Relaxed structures: CuCdGaS3

Films of CuCdGaS3 with (010) faces were cut to different thicknesses. Each has the bulk's composition, and bare surfaces. Indices refer to the conventional cell of the ordered crystal (Cm). The in-plane lattice was held at the bulk's, and all atoms relaxed.

The (010) surface of CuCdGaS3 (Cm), 3.8 Å film, relaxed in HSE06:
12
Lattice="11.673 0.0018 0 -0.0153 5.5779 0 0 0 14.9147" pbc="T T F"
S 11.549 1.487 6.113
S 7.806 1.7 6.404
S 4.112 1.415 6.563
Ga 9.794 2.479 7.007
Cd 1.91 2.435 7.125
Cu 5.941 2.593 7.33
Cu 0.096 5.381 7.585
Cd 7.739 5.225 7.789
Ga 3.95 5.267 7.907
S 9.94 4.205 8.351
S 1.962 4.488 8.511
S 5.705 4.275 8.801

The (010) surface of CuCdGaS3 (Cm), 3.8 Å film, relaxed in PBEsol:
12
Lattice="11.5341 0 0 -0.016 5.4961 0 0 0 14.9147" pbc="T T F"
S 11.415 1.438 6.041
S 7.663 1.678 6.42
S 4.104 1.431 6.603
Ga 9.68 2.43 6.992
Cd 1.868 2.361 7.138
Cu 5.89 2.588 7.378
Cu 0.115 5.336 7.536
Cd 7.627 5.109 7.776
Ga 3.905 5.178 7.923
S 9.863 4.179 8.311
S 1.888 4.426 8.495
S 5.64 4.186 8.874

The (010) surface of CuCdGaS3 (Cm), 3.8 Å film, relaxed in r2SCAN:
12
Lattice="11.6178 -0.0001 0 -0.0162 5.5464 0 0 0 14.9147" pbc="T T F"
S 11.486 1.457 6.064
S 7.739 1.703 6.412
S 4.123 1.427 6.611
Ga 9.748 2.456 6.986
Cd 1.881 2.388 7.149
Cu 5.938 2.603 7.366
Cu 0.121 5.376 7.549
Cd 7.681 5.161 7.766
Ga 3.931 5.23 7.929
S 9.924 4.2 8.304
S 1.922 4.476 8.503
S 5.669 4.23 8.851

The (010) surface of CuCdGaS3 (Cm), 5.7 Å film, relaxed in HSE06:
18
Lattice="11.673 0.0018 0 -0.0153 5.5779 0 0 0 16.8295" pbc="T T F"
S 11.582 1.349 6.308
S 7.856 1.523 6.266
S 4.056 1.208 6.449
Ga 9.751 2.426 6.849
Cd 2.047 2.563 6.774
Cu 5.899 2.446 6.966
Ga 3.989 0.054 8.415
Cd 7.692 0.13 8.415
Cu 0.063 0.361 8.415
S 9.873 4.098 8.415
S 5.737 4.176 8.415
S 1.928 4.474 8.415
Cu 5.899 2.446 9.863
Ga 9.751 2.426 9.981
Cd 2.047 2.563 10.055
S 4.056 1.208 10.381
S 11.582 1.349 10.522
S 7.856 1.523 10.563

The (010) surface of CuCdGaS3 (Cm), 5.7 Å film, relaxed in PBEsol:
18
Lattice="11.5341 0 0 -0.016 5.4961 0 0 0 16.8295" pbc="T T F"
S 11.445 1.283 6.331
S 7.74 1.517 6.254
S 4.038 1.197 6.445
Cd 2.017 2.503 6.833
Ga 9.637 2.413 6.883
Cu 5.849 2.358 7.027
Ga 3.949 0.048 8.415
Cd 7.59 0.175 8.415
Cu 0.004 0.366 8.415
S 5.691 4.078 8.415
S 9.781 4.126 8.415
S 1.859 4.443 8.415
Cu 5.849 2.358 9.802
Ga 9.637 2.413 9.947
Cd 2.017 2.503 9.996
S 4.038 1.197 10.385
S 11.445 1.283 10.498
S 7.74 1.517 10.575

The (010) surface of CuCdGaS3 (Cm), 5.7 Å film, relaxed in r2SCAN:
18
Lattice="11.6178 -0.0001 0 -0.0162 5.5464 0 0 0 16.8295" pbc="T T F"
S 11.52 1.317 6.32
S 7.806 1.534 6.254
S 4.062 1.2 6.451
Cd 2.038 2.539 6.8
Ga 9.703 2.427 6.859
Cu 5.89 2.39 7.012
Ga 3.972 0.043 8.415
Cd 7.642 0.149 8.415
Cu 0.039 0.392 8.415
S 5.71 4.12 8.415
S 9.84 4.111 8.415
S 1.889 4.477 8.415
Cu 5.89 2.39 9.818
Ga 9.703 2.427 9.97
Cd 2.038 2.539 10.03
S 4.062 1.2 10.378
S 11.52 1.317 10.509
S 7.806 1.534 10.575

The (010) surface of CuCdGaS3 (Cm), 7.7 Å film, relaxed in HSE06:
24
Lattice="11.673 0.0018 0 -0.0153 5.5779 0 0 0 18.7442" pbc="T T F"
S 11.547 1.333 6.214
S 7.864 1.587 6.238
S 4.093 1.234 6.461
Cd 1.984 2.43 6.878
Ga 9.777 2.407 6.941
Cu 5.928 2.46 7.022
Cu 0.022 0.136 8.216
Cd 7.747 0.054 8.225
Ga 3.978 5.529 8.289
S 1.975 4.4 8.406
S 5.751 4.138 8.524
S 9.871 4.087 8.451
S 11.595 1.35 10.22
S 4.043 1.297 10.293
S 7.819 1.612 10.338
Ga 9.822 2.741 10.455
Cd 1.903 2.842 10.519
Cu 5.851 2.926 10.528
Cu 0.083 5.248 11.722
Ga 3.932 5.195 11.803
Cd 7.813 5.22 11.866
S 9.922 4.024 12.284
S 5.703 4.121 12.53
S 2.02 4.375 12.506

The (010) surface of CuCdGaS3 (Cm), 7.7 Å film, relaxed in PBEsol:
24
Lattice="11.5341 0 0 -0.016 5.4961 0 0 0 18.7442" pbc="T T F"
S 11.417 1.258 6.226
S 7.736 1.558 6.26
S 4.073 1.239 6.454
Cd 1.954 2.371 6.941
Ga 9.663 2.349 6.989
Cu 5.868 2.389 7.083
Cu 11.529 0.164 8.223
Cd 7.656 0.071 8.268
Ga 3.941 5.465 8.295
S 1.911 4.373 8.397
S 5.693 4.04 8.541
S 9.785 4.07 8.463
S 11.468 1.292 10.203
S 4.026 1.322 10.282
S 7.686 1.625 10.348
Ga 9.716 2.717 10.449
Cd 1.881 2.819 10.476
Cu 5.754 2.912 10.521
Cu 0.093 5.137 11.661
Ga 3.888 5.097 11.755
Cd 7.713 5.119 11.803
S 9.832 3.987 12.291
S 5.642 4.006 12.518
S 1.961 4.306 12.484

The (010) surface of CuCdGaS3 (Cm), 7.7 Å film, relaxed in r2SCAN:
24
Lattice="11.6178 -0.0001 0 -0.0162 5.5464 0 0 0 18.7442" pbc="T T F"
S 11.486 1.285 6.223
S 7.803 1.599 6.236
S 4.101 1.236 6.469
Cd 1.969 2.393 6.917
Ga 9.73 2.386 6.946
Cu 5.911 2.426 7.064
Cd 7.709 0.065 8.231
Cu 0.01 0.152 8.224
Ga 3.964 5.503 8.299
S 9.845 4.079 8.446
S 1.945 4.4 8.401
S 5.724 4.091 8.534
S 11.541 1.318 10.21
S 4.044 1.306 10.299
S 7.762 1.626 10.343
Ga 9.781 2.73 10.445
Cd 1.892 2.839 10.513
Cu 5.811 2.925 10.52
Cu 0.094 5.2 11.681
Ga 3.913 5.159 11.798
Cd 7.77 5.166 11.828
S 9.902 4.009 12.275
S 5.669 4.059 12.522
S 1.986 4.372 12.509
